Relaxed surfaces of Sc2GeTe4 (C2/m)

Miller indices refer to the conventional cell with roughly a = 13.9 Å, b = 4.1 Å, c = 7.2 Å, beta = 100.0°. A slab's termination, or an adsorbate's site, needn't be the most stable one. Unless it was free, the lattice is the bulk crystal's, which may come from another functional.

A (100) slab (4 Ge, 8 Sc and 16 Te atoms), relaxed in r2SCAN+rVV10:
28
Lattice="7.1388 0 0 0 8.2759 0 0 0 28.7694" pbc="T T F"
Ge 7.091 0 7.938
Te 2.382 0 9.172
Te 5.924 2.091 9.2
Te 2.386 4.138 9.238
Te 5.924 6.185 9.2
Sc 1.219 2.104 10.837
Sc 1.219 6.172 10.837
Sc 4.798 0 10.968
Sc 4.612 4.138 11.05
Te 0.01 0 12.631
Te 3.54 2.029 12.642
Te 7.092 4.138 12.638
Te 3.54 6.247 12.642
Ge 5.939 2.068 14.385
Ge 5.939 6.207 14.385
Te 4.729 0 16.138
Te 1.199 2.029 16.127
Te 4.785 4.138 16.132
Te 1.199 6.247 16.127
Sc 0.126 4.138 17.72
Sc 7.08 0 17.801
Sc 3.519 2.104 17.933
Sc 3.519 6.172 17.933
Te 2.353 4.138 19.532
Te 2.356 0 19.598
Te 5.954 2.091 19.569
Te 5.954 6.185 19.569
Ge 4.786 0 20.831

A (001) slab (2 Ge, 4 Sc and 8 Te atoms), relaxed in r2SCAN+rVV10:
14
Lattice="4.138 0 0 2.069 7.0378 0 0 0 27.1988" pbc="T T F"
Te 4.138 2.766 7.376
Sc 2.069 4.364 8.558
Te 4.138 6.367 9.168
Ge 4.138 1.452 9.797
Te 2.069 3.104 11.052
Sc 4.138 5.174 11.935
Te 2.069 6.937 12.758
Te 4.138 3.752 14.441
Sc 2.069 5.516 15.264
Te 2.069 0.548 16.147
Ge 4.138 2.2 17.402
Te 2.069 4.323 18.031
Sc 4.138 6.326 18.641
Te 4.138 0.886 19.823

A (31-1) slab (4 Ge, 8 Sc and 16 Te atoms), relaxed in r2SCAN+rVV10 with the first 14 atoms held:
28
Lattice="8.2514 0 0 4.1005 8.4158 0 0 0 23.8297" pbc="T T F"
Ge 6.176 2.028 10.44
Te 4.123 4.155 10.435
Te 8.223 4.158 10.415
Sc 10.25 6.254 10.4
Te 4.079 8.317 10.445
Sc 6.203 6.218 10.48
Te 8.23 8.314 10.465
Sc 8.175 8.282 13.35
Te 2.055 1.927 13.415
Te 6.154 1.93 13.394
Ge 4.101 4.057 13.39
Te 6.147 6.187 13.365
Te 10.299 6.184 13.385
Sc 4.128 8.247 13.43
Te 1.939 2.306 6.885
Te 6.173 2.146 7.544
Te 6.091 6.222 7.462
Te 10.322 6.247 7.522
Ge 0.221 0.289 7.611
Sc 8.212 4.233 7.637
Sc 4.054 4.181 7.653
Sc 2.066 1.852 16.193
Sc 6.223 1.904 16.176
Ge 10.057 5.796 16.219
Te 4.104 3.939 16.286
Te 4.056 8.254 16.307
Te 8.287 8.279 16.367
Te 8.338 3.779 16.945

A (11-1) slab (8 Ge, 16 Sc and 32 Te atoms), relaxed in r2SCAN+rVV10 with the first 26 atoms held:
56
Lattice="8.2514 0 0 4.0998 14.0716 0 0 0 29.0144" pbc="T T F"
Te 6.204 4.487 11.849
Te 4.129 11.523 11.849
Te 2.053 4.498 11.866
Te 8.228 11.534 11.866
Sc 4.177 2.578 12.714
Sc 10.353 9.614 12.714
Sc 8.224 2.644 12.772
Sc 6.148 9.68 12.772
Te 2.097 0.724 13.62
Te 6.197 0.735 13.637
Te 4.121 7.771 13.637
Te 8.273 7.759 13.62
Ge 2.074 5.827 14.507
Ge 8.25 12.862 14.507
Te 4.128 3.894 15.395
Te 8.28 3.882 15.377
Te 6.204 10.918 15.377
Te 10.303 10.929 15.395
Sc 6.252 1.973 16.243
Sc 4.176 9.009 16.243
Sc 2.048 2.039 16.3
Sc 8.223 9.075 16.3
Te 4.172 0.119 17.148
Te 2.096 7.155 17.148
Te 8.272 0.13 17.166
Te 6.196 7.166 17.166
Ge 3.964 13.604 7.69
Te 4.129 4.602 7.844
Te 10.398 11.613 7.811
Te 8.26 4.923 8.219
Te 6.189 12.11 8.292
Sc 2.194 3.308 9.28
Sc 6.093 3.342 9.275
Sc 4.142 10.273 9.363
Sc 8.34 10.256 9.4
Te 8.282 1.277 9.921
Te 6.253 8.402 9.988
Te 4.151 1.279 10.101
Te 10.317 8.35 10.061
Ge 8.184 6.24 10.586
Ge 6.226 13.464 10.821
Ge 4.099 5.225 18.194
Ge 10.392 12.449 18.428
Te 2.074 3.339 18.914
Te 4.072 10.287 19.027
Te 8.259 10.339 18.954
Te 6.195 3.34 19.094
Sc 10.236 8.433 19.614
Sc 4.03 1.309 19.734
Sc 8.383 1.276 19.739
Sc 6.183 8.416 19.651
Te 4.135 6.579 20.722
Te 10.316 13.766 20.796
Te 2.096 0.015 21.17
Te 8.178 7.076 21.203
Ge 6.361 5.085 21.324

A (111) slab (4 Ge, 8 Sc and 16 Te atoms), relaxed in r2SCAN+rVV10:
28
Lattice="7.3356 0 0 0.0007 8.2514 0 0 0 28.4255" pbc="T T F"
Te 2.093 6.216 7.312
Te 1.671 2.092 7.477
Ge 6.847 2.078 9.018
Sc 2.405 4.295 9.244
Sc 2.386 8.14 9.215
Te 0.025 0.01 10.809
Te 3.696 2.128 10.796
Te 0.015 4.176 10.82
Te 3.78 6.234 10.944
Sc 1.311 2.08 12.496
Ge 4.827 3.986 12.531
Sc 1.448 6.284 12.56
Te 2.54 0.079 14.228
Te 6.295 2.046 14.197
Te 2.512 4.166 14.217
Te 6.324 6.21 14.209
Sc 0.188 0.045 15.929
Sc 0.052 4.092 15.866
Ge 4.009 6.39 15.894
Te 5.055 4.142 17.481
Te 1.474 2.115 17.617
Te 1.485 6.2 17.606
Te 5.14 8.248 17.629
Sc 6.449 2.236 19.211
Sc 6.431 6.081 19.182
Ge 1.988 0.047 19.407
Te 7.164 0.032 20.948
Te 6.742 4.16 21.114

A (22-1) slab (6 Ge, 12 Sc and 24 Te atoms), relaxed in r2SCAN+rVV10 with the first 16 atoms held:
42
Lattice="7.3356 0 0 3.5028 14.4466 0 0 0 26.015" pbc="T T F"
Te 9.571 14.186 10.833
Te 4.77 8.837 11.316
Sc 5.96 6.172 11.579
Te 7.217 3.552 11.811
Ge 1.167 0.902 12.041
Te 5.956 12.7 12.271
Sc 7.213 10.079 12.503
Te 8.403 7.414 12.766
Te 3.602 2.065 13.249
Sc 8.295 13.847 13.512
Te 9.552 11.226 13.744
Ge 3.502 8.577 13.974
Te 4.788 5.927 14.204
Sc 6.045 3.307 14.436
Te 7.235 0.642 14.699
Te 5.937 9.739 15.182
Te 3.787 7.776 7.315
Te 5.743 2.648 7.846
Te 5.067 11.837 8.004
Sc 5 5.285 8.096
Ge 3.71 14.271 8.416
Sc 5.908 9.17 8.793
Te 7.289 6.61 8.917
Te 2.362 1.116 9.41
Sc 7.018 12.91 9.709
Ge 2.522 7.646 9.771
Te 8.36 10.347 9.817
Sc 4.896 2.401 10.531
Te 3.543 5.03 10.456
Sc 7.109 7.078 15.484
Te 1.126 4.449 15.559
Ge 2.147 1.833 16.244
Te 7.148 13.578 16.198
Sc 8.49 11.016 16.306
Te 2.307 8.362 16.605
Te 4.716 2.869 17.098
Sc 6.096 0.309 17.223
Ge 4.462 9.655 17.599
Sc 7.005 4.194 17.919
Te 3.105 12.088 18.011
Te 6.262 6.831 18.169
Te 0.882 1.703 18.7

A (51-2) slab (5 Ge, 10 Sc and 20 Te atoms), relaxed in r2SCAN+rVV10:
35
Lattice="9.3616 0 0 -2.6997 10.5908 0 0 0 24.7207" pbc="T T F"
Te -2.397 9.711 7.324
Te 2.767 7.943 7.947
Sc 0.023 8.509 8.161
Te -0.878 5.929 8.298
Ge 6.078 7.26 8.3
Te 4.595 4.41 8.999
Sc 1.924 5.376 9.01
Te 1.099 2.644 9.407
Ge 0.051 0.073 9.908
Te 6.496 0.874 10.072
Sc 3.781 1.892 10.087
Te 0.08 9.773 10.649
Sc 2.843 8.845 10.723
Te 5.611 7.94 11.017
Te 1.916 6.176 11.685
Sc 4.676 5.231 11.804
Te 7.457 4.296 11.953
Ge 0.915 3.467 12.36
Te 3.734 2.637 12.768
Sc 6.514 1.702 12.916
Te -0.087 0.757 13.036
Te 2.88 9.584 13.704
Sc 5.648 8.679 13.998
Te -0.951 7.751 14.072
Sc 7.41 5.042 14.634
Te 4.695 6.059 14.649
Ge 1.778 6.86 14.812
Te 0.73 4.289 15.313
Sc -0.095 1.557 15.711
Te 6.596 2.523 15.722
Te 2.707 1.004 16.423
Ge 2.413 10.264 16.421
Sc -0.894 9.015 16.56
Te 5.724 9.581 16.774
Te 1.526 7.813 17.397

A (112) slab (5 Ge, 10 Sc and 20 Te atoms), relaxed in r2SCAN+rVV10:
35
Lattice="7.3356 0 0 -1.1664 10.8671 0 0 0 28.3516" pbc="T T F"
Te -0.685 8.668 7.407
Te 6.445 4.741 8.643
Sc 1.301 0.059 8.863
Ge 4.441 9.04 8.96
Te 2.525 2.556 9.15
Sc -0.054 7.061 9.787
Te 6.188 0.671 10.009
Sc 0.215 3.393 10.778
Te 1.405 9.53 10.856
Te 4.965 7.664 11.299
Ge 3.539 1.339 11.386
Te 1.415 5.73 11.902
Sc -1.074 10.092 12.363
Te 5.102 3.748 12.556
Te 1.33 1.838 13.143
Sc 6.411 6.214 13.58
Te 3.948 10.717 13.881
Ge 2.666 4.263 14.176
Te 0.219 8.676 14.47
Sc 6.257 2.312 14.771
Te 4.003 6.689 15.209
Te 0.231 4.778 15.796
Sc 5.241 9.301 15.988
Te 3.918 2.796 16.45
Ge 1.794 7.187 16.966
Te 0.368 0.862 17.053
Te 2.762 9.863 17.496
Sc 5.118 5.134 17.574
Te 6.48 7.855 18.343
Sc 5.386 1.465 18.564
Te 2.808 5.971 19.202
Ge -0.274 10.354 19.391
Sc 4.032 8.467 19.488
Te 6.223 3.785 19.709
Te 4.852 10.725 20.944

A (110) slab (4 Ge, 8 Sc and 16 Te atoms), relaxed in r2SCAN+rVV10:
28
Lattice="7.1388 0 0 -1.2 7.2368 0 0 0 29.7574" pbc="T T F"
Te 6.14 1.285 7.366
Te 3.55 4.32 8.186
Sc 1.302 2.671 8.358
Ge 5.651 6.329 8.818
Te 2.454 0.427 9.469
Sc 4.757 2.241 9.775
Te -0.009 3.77 10.525
Te 4.78 7.122 11.37
Sc 1.266 1.478 11.924
Te 3.608 3.167 12.337
Ge 5.881 4.863 12.913
Te 1.187 6.537 13.427
Sc 4.694 1.005 13.891
Te -0.016 2.57 14.37
Te 4.755 5.989 15.388
Sc 1.245 0.316 15.867
Te 3.552 2.022 16.331
Ge 5.997 3.695 16.845
Te 1.131 5.391 17.42
Sc 3.472 7.08 17.833
Te -0.041 1.436 18.388
Te 4.748 4.789 19.232
Sc -0.018 6.317 19.982
Te 3.484 0.894 20.288
Ge 6.227 2.229 20.939
Sc 3.436 5.887 21.4
Te 1.189 4.238 21.571
Te 6.937 0.036 22.391

A (201) slab (3 Ge, 6 Sc and 12 Te atoms), relaxed in r2SCAN+rVV10:
21
Lattice="4.138 0 0 2.069 10.8456 0 0 0 27.4129" pbc="T T F"
Te 4.138 0.456 7.441
Te 2.069 7.364 8.192
Sc 4.138 9.523 8.239
Ge 4.138 5.72 9.276
Te 2.069 3.417 9.671
Sc 4.138 1.359 10.187
Te 4.138 10.256 10.907
Te 4.138 6.154 12.035
Sc 2.069 4.156 12.435
Te 4.138 2.126 13.069
Ge 2.069 0.132 13.706
Te 2.069 8.984 14.344
Sc 4.138 6.953 14.978
Te 2.069 4.955 15.378
Te 2.069 0.854 16.506
Sc 2.069 9.751 17.226
Te 4.138 7.693 17.742
Ge 2.069 5.39 18.137
Sc 2.069 1.587 19.174
Te 4.138 3.746 19.221
Te 2.069 10.654 19.971

A (31-2) slab (5 Ge, 10 Sc and 20 Te atoms), relaxed in r2SCAN+rVV10:
35
Lattice="9.3616 0 0 3.0039 8.8901 0 0 0 26.5459" pbc="T T F"
Te 10.463 5.353 7.31
Te 4.063 8.762 7.936
Sc 1.326 2.699 8.091
Ge 3.693 5.558 8.408
Te 4.016 2.744 8.706
Te 6.797 5.941 8.97
Sc 6.726 8.665 9.21
Te 9.551 8.833 9.878
Sc 9.403 5.962 10.001
Te 9.452 2.974 10.547
Ge 0.108 0.034 10.577
Te 2.895 5.977 11.034
Sc 2.943 3.019 11.471
Te 2.787 0.134 11.831
Te 5.656 3.065 12.412
Sc 5.63 0.168 12.631
Te 8.565 6.135 12.895
Ge 8.447 3.198 13.273
Te 8.329 0.261 13.651
Sc 11.264 6.228 13.915
Te 1.877 3.331 14.134
Te 4.746 6.262 14.715
Sc 4.59 3.377 15.075
Te 4.638 0.42 15.512
Te 7.442 3.422 15.999
Ge 7.424 6.362 15.969
Sc 7.492 0.434 16.545
Te 10.347 6.454 16.668
Sc 3.811 6.622 17.336
Te 0.735 0.455 17.576
Te 3.517 3.652 17.84
Ge 3.839 0.839 18.138
Sc 6.207 3.697 18.455
Te 6.474 6.525 18.61
Te 6.431 1.043 19.236
